Relaxed structures from a DFT study of Ge on Al's site in Al2O3 (R-3c)

They can include metastable forms and reference structures, such as a clean host or a free molecule. Learned potentials proposed many of the starting structures, and made any amorphous part.

A periodic cell (Al75GeO114, charge +1), relaxed in HSE06:
190
Lattice="4.7529 10.9763 -4.3267 7.1293 -9.6043 -4.3267 -11.8822 -1.372 -4.3267" pbc="T T T"
O -0.727 -1.483 -11.902
O 1.648 0.113 -11.901
O -0.921 1.371 -11.899
Al -0.002 -0.001 -11.058
Al -0.001 -2.744 -10.576
Al -2.379 1.372 -10.575
Al 2.376 1.372 -10.576
O -1.644 -5.371 -9.733
O -3.83 -4.121 -9.739
O 0.922 -4.114 -9.734
O -1.65 -2.855 -9.736
O 3.105 -2.855 -9.733
O -4.03 -1.262 -9.734
O 0.727 -1.259 -9.736
O 5.479 -1.261 -9.734
O -1.457 0.001 -9.734
O 3.296 0.001 -9.733
O -4.029 1.259 -9.734
O 0.728 1.261 -9.733
O 5.479 1.26 -9.736
O -1.65 2.854 -9.733
O 3.103 2.855 -9.733
O -3.832 4.114 -9.734
O 0.921 4.116 -9.736
O -1.648 5.374 -9.734
Al -4.753 -5.489 -8.895
Al 0.004 -5.483 -8.888
Al -2.379 -1.373 -8.897
Al 2.375 -1.374 -8.902
Al 7.13 -1.373 -8.897
Al -4.753 2.745 -8.893
Al -0.002 2.745 -8.902
Al 4.754 2.745 -8.902
Al -2.375 6.854 -8.888
Al -4.755 -8.233 -8.404
Al -2.378 -4.115 -8.412
Al 2.376 -4.116 -8.413
Al -4.748 0.007 -8.413
Al -0.007 -0.003 -8.418
Al 4.758 -0.004 -8.418
Al 9.504 -0.001 -8.412
Al -2.378 4.116 -8.413
Al 2.377 4.123 -8.418
Al -4.752 8.232 -8.404
O -0.923 -9.604 -7.574
O -3.104 -8.344 -7.575
O -5.481 -6.749 -7.574
O -0.73 -6.748 -7.572
O -3.299 -5.49 -7.576
O 1.454 -5.487 -7.57
O -5.482 -4.227 -7.573
O -0.73 -4.228 -7.57
O 4.025 -4.227 -7.57
O -3.108 -2.632 -7.574
O 1.646 -2.631 -7.571
O 6.401 -2.633 -7.573
O -5.685 -1.364 -7.569
O -0.924 -1.372 -7.572
O 3.828 -1.365 -7.561
O 8.585 -1.375 -7.574
O -3.105 -0.111 -7.573
O 1.645 -0.113 -7.571
O 6.402 -0.113 -7.572
O -5.485 1.485 -7.571
O -0.721 1.483 -7.561
O 4.027 1.482 -7.571
O 8.778 1.482 -7.57
O -3.297 2.743 -7.57
O 1.454 2.747 -7.571
O 6.208 2.742 -7.571
O -5.481 4.004 -7.57
O -0.726 4.006 -7.571
O 4.02 3.998 -7.561
O 8.777 4.004 -7.57
O -7.858 5.599 -7.573
O -3.104 5.6 -7.571
O 1.649 5.601 -7.572
O -5.675 6.861 -7.574
O -0.921 6.862 -7.57
O -3.104 8.122 -7.572
Al 2.376 1.372 -6.792
Al -7.129 -6.861 -6.729
Al -2.377 -6.859 -6.732
Al 2.374 -6.86 -6.729
Al -4.751 -2.748 -6.73
Al -0.007 -2.746 -6.733
Al 4.754 -2.746 -6.732
Al 9.507 -2.74 -6.73
Al -7.118 1.398 -6.712
Al -2.379 1.372 -6.732
Al 7.134 1.368 -6.733
Al -4.753 5.49 -6.729
Al 0.001 5.495 -6.733
Al 4.753 5.49 -6.732
Al -2.376 9.604 -6.732
Al -2.384 -1.376 -6.256
Al 2.367 -1.39 -6.26
Al 7.135 -1.376 -6.256
Al 4.772 2.745 -6.26
Al -0.012 2.761 -6.26
Al 2.376 6.868 -6.256
Al 2.376 -9.604 -6.25
Al -4.753 -5.488 -6.25
Al 0 -5.487 -6.248
Al 4.745 -5.485 -6.248
Al -7.12 -1.389 -6.228
Al -4.747 2.749 -6.248
Al -9.496 2.761 -6.228
Al -2.376 6.859 -6.248
Al 7.13 6.852 -6.248
O 3.101 -8.12 -5.408
O 0.919 -6.859 -5.407
O 5.671 -6.861 -5.408
O -1.648 -5.6 -5.407
O 3.101 -5.599 -5.407
O 7.859 -5.607 -5.418
O -8.777 -4.006 -5.408
O -4.025 -4.004 -5.41
O 0.728 -4.001 -5.407
O 5.479 -4.006 -5.408
O -6.207 -2.751 -5.406
O -1.455 -2.74 -5.407
O 3.297 -2.74 -5.405
O -8.777 -1.48 -5.417
O -4.031 -1.483 -5.413
O 0.728 -1.478 -5.406
O 5.486 -1.491 -5.411
O -6.41 0.113 -5.418
O -1.659 0.11 -5.411
O 3.112 0.124 -5.402
O -8.589 1.372 -5.417
O -3.834 1.374 -5.408
O 0.927 1.359 -5.402
O 5.668 1.37 -5.406
O -6.403 2.635 -5.408
O -1.646 2.63 -5.405
O 3.088 2.633 -5.402
O -4.024 4.229 -5.407
O 0.731 4.224 -5.406
O 5.476 4.226 -5.405
O -1.453 5.486 -5.407
O 3.3 5.498 -5.411
O 0.73 6.746 -5.407
O 5.482 6.749 -5.408
O 3.106 8.349 -5.412
O 0.92 9.603 -5.41
Al 4.745 -8.231 -4.561
Al -2.377 -4.114 -4.57
Al 2.376 -4.117 -4.566
Al -9.507 0 -4.562
Al -4.755 0 -4.568
Al -0.042 -0.024 -4.572
Al 4.794 -0.023 -4.571
Al -2.378 4.117 -4.566
Al 2.375 4.164 -4.572
Al 4.753 8.234 -4.568
Al 2.376 -6.859 -4.086
Al 0.002 -2.753 -4.086
Al 4.753 -2.753 -4.085
Al -4.752 -2.744 -4.085
Al -7.13 1.374 -4.077
Al -2.386 1.376 -4.085
Ge 2.376 1.372 -4.098
Al -0.01 5.49 -4.086
Al 4.76 5.494 -4.085
O 1.477 0.002 -3.261
O 4.012 1.279 -3.261
O 1.638 2.836 -3.261
O 1.647 -5.377 -3.244
O -0.921 -4.116 -3.246
O 3.83 -4.116 -3.243
O -3.103 -2.853 -3.247
O 1.651 -2.853 -3.244
O -5.482 -1.259 -3.249
O -0.716 -1.255 -3.242
O 4.028 -1.251 -3.248
O -3.297 0 -3.246
O -5.482 1.26 -3.247
O -0.722 1.253 -3.248
O -3.105 2.857 -3.243
O -0.921 4.113 -3.244
O 3.821 4.114 -3.248
O 1.646 5.363 -3.242
Al -2.382 -1.372 -2.403
Al 2.392 -1.396 -2.385
Al -0.03 2.742 -2.385
Al -0.021 0 -1.902
O 0.925 -1.366 -1.091
O -1.656 -0.109 -1.08
O 0.729 1.48 -1.09

A periodic cell (Al75GeO114, charge -1), relaxed in HSE06:
190
Lattice="4.7529 10.9763 -4.3267 7.1293 -9.6043 -4.3267 -11.8822 -1.372 -4.3267" pbc="T T T"
O -0.732 -1.481 -11.895
O 1.642 0.109 -11.898
O -0.927 1.37 -11.903
Al -0.008 0.003 -11.054
Al 0.002 -2.743 -10.577
Al -2.387 1.378 -10.571
Al 2.372 1.381 -10.577
O 3.094 -2.743 -9.751
O -1.622 2.861 -9.769
O -1.695 -5.356 -9.724
O -3.848 -4.107 -9.727
O 0.922 -4.115 -9.739
O -1.651 -2.852 -9.734
O -4.025 -1.265 -9.737
O 0.718 -1.25 -9.733
O 5.483 -1.25 -9.733
O -1.459 0.004 -9.736
O 3.302 0.028 -9.73
O -4.035 1.254 -9.749
O 0.728 1.259 -9.735
O 5.488 1.268 -9.743
O 3.097 2.856 -9.724
O -3.823 4.111 -9.749
O 0.919 4.117 -9.73
O -1.646 5.38 -9.737
Al -4.756 -5.489 -8.888
Al -0.046 -5.458 -8.879
Al -2.377 -1.372 -8.891
Al 7.13 -1.37 -8.888
Al 2.372 -1.331 -8.894
Al 0 2.741 -8.894
Al 4.752 2.746 -8.894
Al -2.378 6.86 -8.891
Al -4.754 2.744 -8.819
Al -4.763 -8.231 -8.411
Al -2.396 -4.111 -8.411
Al 2.41 -4.07 -8.415
Al -4.758 -0.007 -8.426
Al -0.003 -0.003 -8.413
Al 4.758 0.007 -8.411
Al 9.503 0 -8.405
Al -2.369 4.115 -8.426
Al 2.377 4.117 -8.405
Al -4.75 8.231 -8.413
O -5.56 1.43 -7.666
O -3.213 2.702 -7.666
O -5.488 4.099 -7.666
O -0.934 -9.607 -7.567
O -3.123 -8.347 -7.558
O -5.486 -6.747 -7.575
O -3.309 -5.488 -7.565
O 1.459 -5.489 -7.605
O -5.483 -4.228 -7.564
O -0.738 -4.225 -7.569
O -3.105 -2.64 -7.566
O 1.653 -2.621 -7.567
O 6.406 -2.624 -7.565
O -5.675 -1.383 -7.574
O -0.913 -1.386 -7.581
O 3.838 -1.356 -7.558
O 8.586 -1.371 -7.563
O -3.093 -0.137 -7.588
O 1.649 -0.105 -7.571
O 6.405 -0.109 -7.575
O -0.711 1.48 -7.575
O 4.026 1.488 -7.576
O 8.775 1.484 -7.575
O 1.459 2.745 -7.569
O 6.207 2.745 -7.583
O -0.719 4.009 -7.574
O 4.026 4.006 -7.575
O 8.776 4.003 -7.583
O -7.866 5.605 -7.574
O -3.089 5.622 -7.588
O 1.649 5.597 -7.564
O -5.68 6.877 -7.575
O -0.915 6.863 -7.565
O -3.098 8.135 -7.581
O -0.761 -6.745 -7.52
O 4.044 -4.202 -7.52
Al 2.376 -6.861 -6.754
Al -7.135 -6.865 -6.731
Al -2.396 -6.86 -6.713
Al -4.753 -2.748 -6.724
Al 0.006 -2.747 -6.728
Al 4.762 -2.729 -6.713
Al 9.502 -2.743 -6.724
Al -7.148 1.372 -6.748
Al -2.369 1.355 -6.748
Al 2.382 1.377 -6.727
Al 7.127 1.378 -6.731
Al -4.744 5.503 -6.748
Al 0.002 5.491 -6.724
Al 4.759 5.486 -6.73
Al -2.378 9.61 -6.728
Al -7.132 -1.371 -6.25
Al -0.001 2.741 -6.25
Al 2.39 -9.608 -6.247
Al -4.759 -5.491 -6.248
Al -0.01 -5.499 -6.247
Al 4.747 -5.475 -6.247
Al -2.367 -1.371 -6.241
Al 2.386 -1.374 -6.25
Al 7.129 -1.366 -6.248
Al -9.51 2.734 -6.241
Al 4.762 2.749 -6.245
Al 7.128 6.848 -6.245
Al -2.384 6.868 -6.24
Al 2.381 6.856 -6.248
Ge -4.754 2.744 -5.976
O 3.104 -8.118 -5.417
O 0.923 -6.863 -5.417
O 5.662 -6.858 -5.416
O -1.655 -5.597 -5.394
O 3.1 -5.601 -5.417
O 7.845 -5.603 -5.406
O -8.781 -4.01 -5.41
O -4.026 -4.023 -5.4
O 0.73 -4.016 -5.416
O 5.486 -4.002 -5.394
O -1.448 -2.753 -5.406
O -6.212 -2.748 -5.408
O 3.301 -2.739 -5.397
O -8.784 -1.497 -5.407
O -4.021 -1.534 -5.398
O 0.749 -1.502 -5.403
O 5.481 -1.483 -5.404
O -6.405 0.112 -5.413
O -1.547 0.063 -5.424
O 3.102 0.11 -5.408
O -3.657 1.09 -5.377
O -8.679 1.307 -5.424
O 5.664 1.346 -5.442
O 0.934 1.374 -5.407
O -6.734 2.62 -5.377
O -1.649 2.63 -5.412
O 3.109 2.632 -5.41
O 0.731 4.227 -5.408
O 5.479 4.238 -5.422
O -3.869 4.521 -5.377
O -1.415 5.517 -5.397
O 3.292 5.489 -5.411
O 0.743 6.757 -5.4
O 5.462 6.769 -5.442
O 3.103 8.342 -5.404
O 0.92 9.597 -5.394
Al 4.751 -8.234 -4.567
Al -2.376 -4.119 -4.562
Al 2.378 -4.117 -4.567
Al -4.758 -0.056 -4.553
Al -9.54 -0.025 -4.567
Al 0.037 -0.017 -4.567
Al 4.75 0 -4.567
Al -2.327 4.14 -4.553
Al 2.376 4.115 -4.564
Al 4.754 8.233 -4.567
Al 2.376 -6.861 -4.096
Al -4.748 -2.764 -4.084
Al 0.003 -2.753 -4.084
Al 4.753 -2.746 -4.078
Al -2.354 1.319 -4.088
Al -7.188 1.378 -4.088
Al 2.375 1.375 -4.086
Al 0.014 5.502 -4.084
Al 4.749 5.495 -4.099
O 1.65 -5.378 -3.256
O -5.483 1.264 -3.278
O -3.107 2.852 -3.278
O 1.632 2.854 -3.254
O 3.804 4.118 -3.262
O -0.921 -4.121 -3.248
O 3.832 -4.119 -3.248
O -3.1 -2.865 -3.238
O 1.652 -2.86 -3.249
O -5.479 -1.271 -3.243
O -0.718 -1.275 -3.232
O 4.024 -1.265 -3.242
O -3.285 -0.031 -3.193
O 1.46 -0.005 -3.244
O 4.013 1.247 -3.249
O -0.721 1.25 -3.24
O -0.914 4.122 -3.243
O 1.642 5.38 -3.239
Al -2.369 -1.389 -2.386
Al 2.377 -1.381 -2.401
Al -0.006 2.74 -2.401
Al -0.007 -0.008 -1.923
O 0.92 -1.371 -1.082
O -1.647 -0.118 -1.071
O 0.7 1.473 -1.076

A periodic cell (Al75GeO114, charge +1), relaxed in DD-r2SCAN (32.2% exact exchange):
190
Lattice="4.7188 10.8976 -4.2966 7.0782 -9.5354 -4.2966 -11.797 -1.3622 -4.2966" pbc="T T T"
O -0.722 -1.472 -11.819
O 1.636 0.111 -11.818
O -0.914 1.361 -11.816
Al -0.001 -0.001 -10.98
Al -0.001 -2.724 -10.503
Al -2.361 1.362 -10.501
Al 2.359 1.362 -10.503
O -1.632 -5.334 -9.665
O -3.803 -4.091 -9.671
O 0.915 -4.085 -9.666
O -1.638 -2.834 -9.668
O 3.084 -2.834 -9.665
O -4.001 -1.254 -9.666
O 0.722 -1.251 -9.668
O 5.441 -1.253 -9.666
O -1.447 0.001 -9.666
O 3.272 0.001 -9.665
O -4 1.251 -9.666
O 0.723 1.252 -9.665
O 5.44 1.251 -9.668
O -1.637 2.832 -9.665
O 3.081 2.834 -9.665
O -3.805 4.084 -9.666
O 0.914 4.086 -9.668
O -1.636 5.336 -9.666
Al -4.719 -5.45 -8.832
Al 0.004 -5.444 -8.825
Al -2.361 -1.363 -8.834
Al 2.359 -1.364 -8.838
Al 7.079 -1.363 -8.834
Al -4.718 2.725 -8.83
Al -0.002 2.725 -8.838
Al 4.72 2.725 -8.838
Al -2.357 6.804 -8.825
Al -2.361 -4.086 -8.354
Al 2.359 -4.087 -8.355
Al -4.714 0.007 -8.355
Al -0.007 -0.003 -8.36
Al 4.724 -0.005 -8.36
Al 9.436 -0.001 -8.354
Al -2.36 4.086 -8.355
Al 2.36 4.094 -8.36
Al -4.721 -8.175 -8.346
Al -4.718 8.172 -8.346
O -0.915 -9.536 -7.521
O -3.082 -8.284 -7.521
O -5.441 -6.701 -7.521
O -0.725 -6.701 -7.519
O -3.274 -5.451 -7.523
O 1.445 -5.448 -7.517
O -5.443 -4.196 -7.52
O -0.725 -4.197 -7.517
O 3.996 -4.196 -7.517
O -3.086 -2.614 -7.521
O 1.634 -2.613 -7.518
O 6.355 -2.615 -7.52
O -5.644 -1.354 -7.516
O -0.916 -1.362 -7.518
O 3.801 -1.355 -7.508
O 8.524 -1.366 -7.521
O -3.083 -0.11 -7.52
O 1.633 -0.112 -7.517
O 6.356 -0.112 -7.518
O -5.446 1.473 -7.518
O -0.715 1.471 -7.508
O 3.998 1.471 -7.517
O 8.715 1.471 -7.517
O -3.273 2.723 -7.517
O 1.445 2.727 -7.517
O 6.164 2.722 -7.518
O -5.441 3.975 -7.517
O -0.721 3.977 -7.518
O 3.991 3.97 -7.508
O 8.714 3.975 -7.517
O -7.802 5.557 -7.52
O -3.082 5.559 -7.517
O 1.637 5.56 -7.518
O -5.633 6.811 -7.521
O -0.913 6.812 -7.517
O -3.082 8.064 -7.519
Al -7.078 -6.813 -6.681
Al -2.36 -6.81 -6.684
Al 2.357 -6.811 -6.681
Al -4.717 -2.728 -6.682
Al -0.007 -2.727 -6.685
Al 4.72 -2.726 -6.684
Al 9.439 -2.721 -6.682
Al -7.067 1.387 -6.665
Al -2.362 1.361 -6.684
Al 2.359 1.362 -6.744
Al 7.082 1.358 -6.685
Al -4.719 5.45 -6.681
Al 0.001 5.455 -6.685
Al 4.719 5.451 -6.684
Al -2.359 9.535 -6.684
Al 2.359 -9.536 -6.207
Al -4.719 -5.449 -6.207
Al 0 -5.448 -6.205
Al 4.711 -5.446 -6.205
Al -7.069 -1.379 -6.186
Al -2.367 -1.366 -6.213
Al 2.351 -1.379 -6.216
Al 7.084 -1.367 -6.213
Al -9.428 2.741 -6.186
Al -4.714 2.729 -6.205
Al -0.011 2.74 -6.216
Al 4.737 2.726 -6.216
Al -2.359 6.81 -6.205
Al 2.359 6.818 -6.213
Al 7.079 6.804 -6.205
O 3.079 -8.063 -5.37
O 0.911 -6.81 -5.369
O 5.63 -6.813 -5.37
O -1.636 -5.559 -5.369
O 3.08 -5.559 -5.369
O 7.804 -5.566 -5.38
O -8.713 -3.977 -5.37
O -3.995 -3.976 -5.372
O 0.723 -3.973 -5.369
O 5.441 -3.979 -5.37
O -6.164 -2.732 -5.369
O -1.445 -2.72 -5.369
O 3.273 -2.72 -5.367
O -8.713 -1.469 -5.379
O -4.002 -1.472 -5.375
O 0.724 -1.467 -5.368
O 5.447 -1.48 -5.373
O -6.364 0.111 -5.38
O -1.646 0.108 -5.373
O 3.088 0.124 -5.361
O -8.528 1.362 -5.379
O -3.807 1.363 -5.37
O 0.922 1.35 -5.361
O 5.626 1.36 -5.368
O -6.356 2.616 -5.37
O -1.634 2.611 -5.367
O 3.067 2.612 -5.361
O -3.995 4.198 -5.369
O 0.727 4.192 -5.368
O 5.437 4.195 -5.367
O -1.443 5.446 -5.369
O 3.276 5.457 -5.373
O 0.726 6.697 -5.369
O 5.443 6.701 -5.37
O 3.085 8.288 -5.375
O 0.913 9.534 -5.372
Al 4.711 -8.172 -4.529
Al -2.36 -4.085 -4.537
Al 2.359 -4.088 -4.533
Al -9.438 0 -4.529
Al -4.721 0 -4.535
Al -0.041 -0.023 -4.539
Al 4.758 -0.023 -4.539
Al -2.361 4.087 -4.533
Al 2.359 4.133 -4.539
Al 4.719 8.174 -4.535
Al 2.359 -6.811 -4.058
Al -4.718 -2.725 -4.057
Al 0.003 -2.733 -4.058
Al 4.719 -2.734 -4.057
Al -2.368 1.366 -4.057
Ge 2.359 1.362 -4.071
Al -0.009 5.45 -4.058
Al 4.726 5.454 -4.057
Al -7.079 1.364 -4.049
O 1.635 -5.339 -3.221
O -0.913 -4.086 -3.223
O 3.804 -4.087 -3.22
O -3.08 -2.832 -3.224
O 1.638 -2.831 -3.221
O -5.443 -1.251 -3.226
O -0.71 -1.247 -3.219
O 3.998 -1.242 -3.226
O -3.272 0 -3.223
O 1.47 0.005 -3.238
O -0.716 1.244 -3.226
O -5.443 1.251 -3.224
O 3.978 1.271 -3.238
O -3.082 2.835 -3.22
O 1.628 2.81 -3.238
O -0.913 4.083 -3.221
O 3.795 4.084 -3.226
O 1.634 5.324 -3.219
Al -2.364 -1.362 -2.385
Al 2.374 -1.385 -2.368
Al -0.028 2.722 -2.368
Al -0.02 0 -1.889
O 0.918 -1.356 -1.083
O -1.644 -0.108 -1.072
O 0.724 1.469 -1.082

A periodic cell (Al75GeO114, charge -1), relaxed in DD-r2SCAN (32.2% exact exchange):
190
Lattice="4.7188 10.8976 -4.2966 7.0782 -9.5354 -4.2966 -11.797 -1.3622 -4.2966" pbc="T T T"
O -0.727 -1.47 -11.815
O 1.629 0.107 -11.818
O -0.92 1.361 -11.822
Al -0.008 0.003 -10.979
Al 0.002 -2.723 -10.506
Al -2.37 1.368 -10.501
Al 2.355 1.372 -10.506
O -1.685 -5.318 -9.659
O -3.822 -4.077 -9.662
O 0.916 -4.084 -9.674
O -1.639 -2.831 -9.67
O 3.073 -2.718 -9.687
O -3.995 -1.256 -9.672
O 0.714 -1.241 -9.668
O 5.445 -1.24 -9.668
O -1.449 0.004 -9.672
O 3.278 0.029 -9.664
O -4.005 1.247 -9.681
O 0.723 1.252 -9.67
O 5.449 1.261 -9.678
O -1.613 2.839 -9.699
O 3.075 2.835 -9.659
O -3.797 4.082 -9.681
O 0.911 4.087 -9.665
O -1.634 5.341 -9.672
Al -4.722 -5.449 -8.828
Al -0.047 -5.419 -8.821
Al -2.36 -1.362 -8.831
Al 7.079 -1.36 -8.828
Al 2.355 -1.32 -8.833
Al -4.719 2.724 -8.758
Al 0 2.722 -8.833
Al 4.718 2.727 -8.834
Al -2.36 6.811 -8.831
Al -4.729 -8.172 -8.356
Al -2.379 -4.082 -8.355
Al 2.393 -4.04 -8.362
Al -4.723 -0.005 -8.367
Al -0.003 -0.003 -8.358
Al 4.724 0.007 -8.356
Al -2.354 4.086 -8.367
Al -4.715 8.172 -8.358
Al 9.435 0 -8.35
Al 2.36 4.088 -8.35
O 1.449 -5.45 -7.557
O -5.515 1.424 -7.604
O -3.195 2.686 -7.604
O -5.448 4.063 -7.604
O -0.927 -9.537 -7.517
O -3.101 -8.286 -7.508
O -5.447 -6.699 -7.524
O -0.756 -6.698 -7.471
O -3.284 -5.449 -7.515
O -5.445 -4.197 -7.514
O -0.733 -4.194 -7.52
O 4.015 -4.17 -7.471
O -3.083 -2.622 -7.516
O 1.641 -2.603 -7.517
O 6.36 -2.605 -7.515
O -5.633 -1.372 -7.523
O -0.904 -1.377 -7.531
O 8.525 -1.36 -7.514
O 3.812 -1.345 -7.508
O -3.069 -0.137 -7.54
O 1.637 -0.103 -7.521
O 6.359 -0.107 -7.524
O -0.706 1.469 -7.525
O 3.997 1.478 -7.525
O 8.711 1.473 -7.524
O 1.449 2.726 -7.518
O 6.164 2.726 -7.532
O -0.715 3.981 -7.523
O 3.998 3.978 -7.524
O 8.713 3.975 -7.532
O -7.81 5.564 -7.523
O -3.067 5.584 -7.54
O 1.637 5.557 -7.514
O -5.638 6.827 -7.525
O -0.907 6.815 -7.516
O -3.075 8.079 -7.531
Al -7.084 -6.816 -6.684
Al -2.379 -6.81 -6.668
Al 2.359 -6.811 -6.711
Al -4.718 -2.729 -6.679
Al 0.006 -2.727 -6.683
Al 4.728 -2.709 -6.668
Al 9.433 -2.724 -6.679
Al -2.35 1.343 -6.702
Al -7.1 1.363 -6.702
Al 2.366 1.367 -6.682
Al 7.076 1.369 -6.684
Al 4.725 5.446 -6.684
Al -4.707 5.467 -6.702
Al 0.003 5.452 -6.679
Al -2.361 9.542 -6.683
Al 2.373 -9.538 -6.208
Al -4.725 -5.452 -6.207
Al -0.01 -5.46 -6.208
Al 4.714 -5.435 -6.208
Al -7.081 -1.361 -6.21
Al -2.349 -1.362 -6.201
Al 2.369 -1.364 -6.21
Al 7.078 -1.356 -6.207
Al -9.443 2.715 -6.201
Al -0.001 2.721 -6.21
Al 4.728 2.73 -6.204
Al -2.365 6.82 -6.201
Al 2.365 6.807 -6.207
Al 7.077 6.799 -6.204
Ge -4.719 2.724 -5.924
O 3.083 -8.06 -5.383
O 0.916 -6.813 -5.383
O 5.62 -6.809 -5.381
O -1.642 -5.556 -5.359
O 3.079 -5.56 -5.383
O 7.788 -5.562 -5.371
O -8.718 -3.981 -5.375
O -3.996 -3.996 -5.365
O 0.726 -3.988 -5.381
O 5.447 -3.973 -5.359
O -6.167 -2.728 -5.373
O -1.438 -2.734 -5.371
O 3.277 -2.719 -5.362
O -8.72 -1.485 -5.372
O -3.991 -1.525 -5.362
O 0.745 -1.492 -5.368
O 5.443 -1.471 -5.368
O -6.359 0.111 -5.377
O -1.532 0.06 -5.39
O 3.081 0.109 -5.373
O -8.621 1.296 -5.39
O 5.624 1.339 -5.403
O 0.927 1.364 -5.372
O -1.636 2.611 -5.377
O 3.087 2.614 -5.375
O 0.727 4.196 -5.373
O 5.441 4.206 -5.384
O 3.269 5.45 -5.375
O -1.404 5.48 -5.362
O 0.739 6.71 -5.365
O 5.425 6.719 -5.403
O 3.082 8.281 -5.368
O 0.913 9.529 -5.359
O -3.627 1.072 -5.349
O -6.696 2.604 -5.349
O -3.835 4.497 -5.349
Al 4.716 -8.175 -4.537
Al -2.358 -4.089 -4.532
Al 2.361 -4.088 -4.537
Al -4.722 -0.056 -4.525
Al -9.472 -0.025 -4.537
Al 0.038 -0.017 -4.537
Al 4.716 0.001 -4.536
Al -2.31 4.112 -4.525
Al 2.359 4.086 -4.535
Al 4.72 8.174 -4.536
Al 2.359 -6.811 -4.072
Al -4.714 -2.744 -4.059
Al 0.003 -2.733 -4.06
Al 4.719 -2.726 -4.053
Al -2.336 1.309 -4.065
Al -7.137 1.368 -4.065
Al 2.358 1.366 -4.061
Al 0.013 5.463 -4.059
Al 4.716 5.454 -4.07
O -5.443 1.256 -3.261
O -3.086 2.831 -3.261
O 1.638 -5.34 -3.235
O -0.913 -4.092 -3.228
O 3.805 -4.09 -3.227
O -3.077 -2.844 -3.218
O 1.64 -2.839 -3.229
O -5.44 -1.262 -3.223
O -0.712 -1.267 -3.211
O 3.995 -1.256 -3.222
O -3.26 -0.03 -3.175
O 1.451 -0.005 -3.224
O -0.716 1.241 -3.221
O 3.984 1.239 -3.229
O 1.618 2.833 -3.235
O -0.907 4.093 -3.223
O 3.775 4.088 -3.243
O 1.629 5.343 -3.219
Al -2.351 -1.379 -2.372
Al 2.36 -1.371 -2.386
Al -0.006 2.72 -2.387
Al -0.007 -0.008 -1.913
O 0.913 -1.362 -1.077
O -1.635 -0.117 -1.066
O 0.694 1.462 -1.071
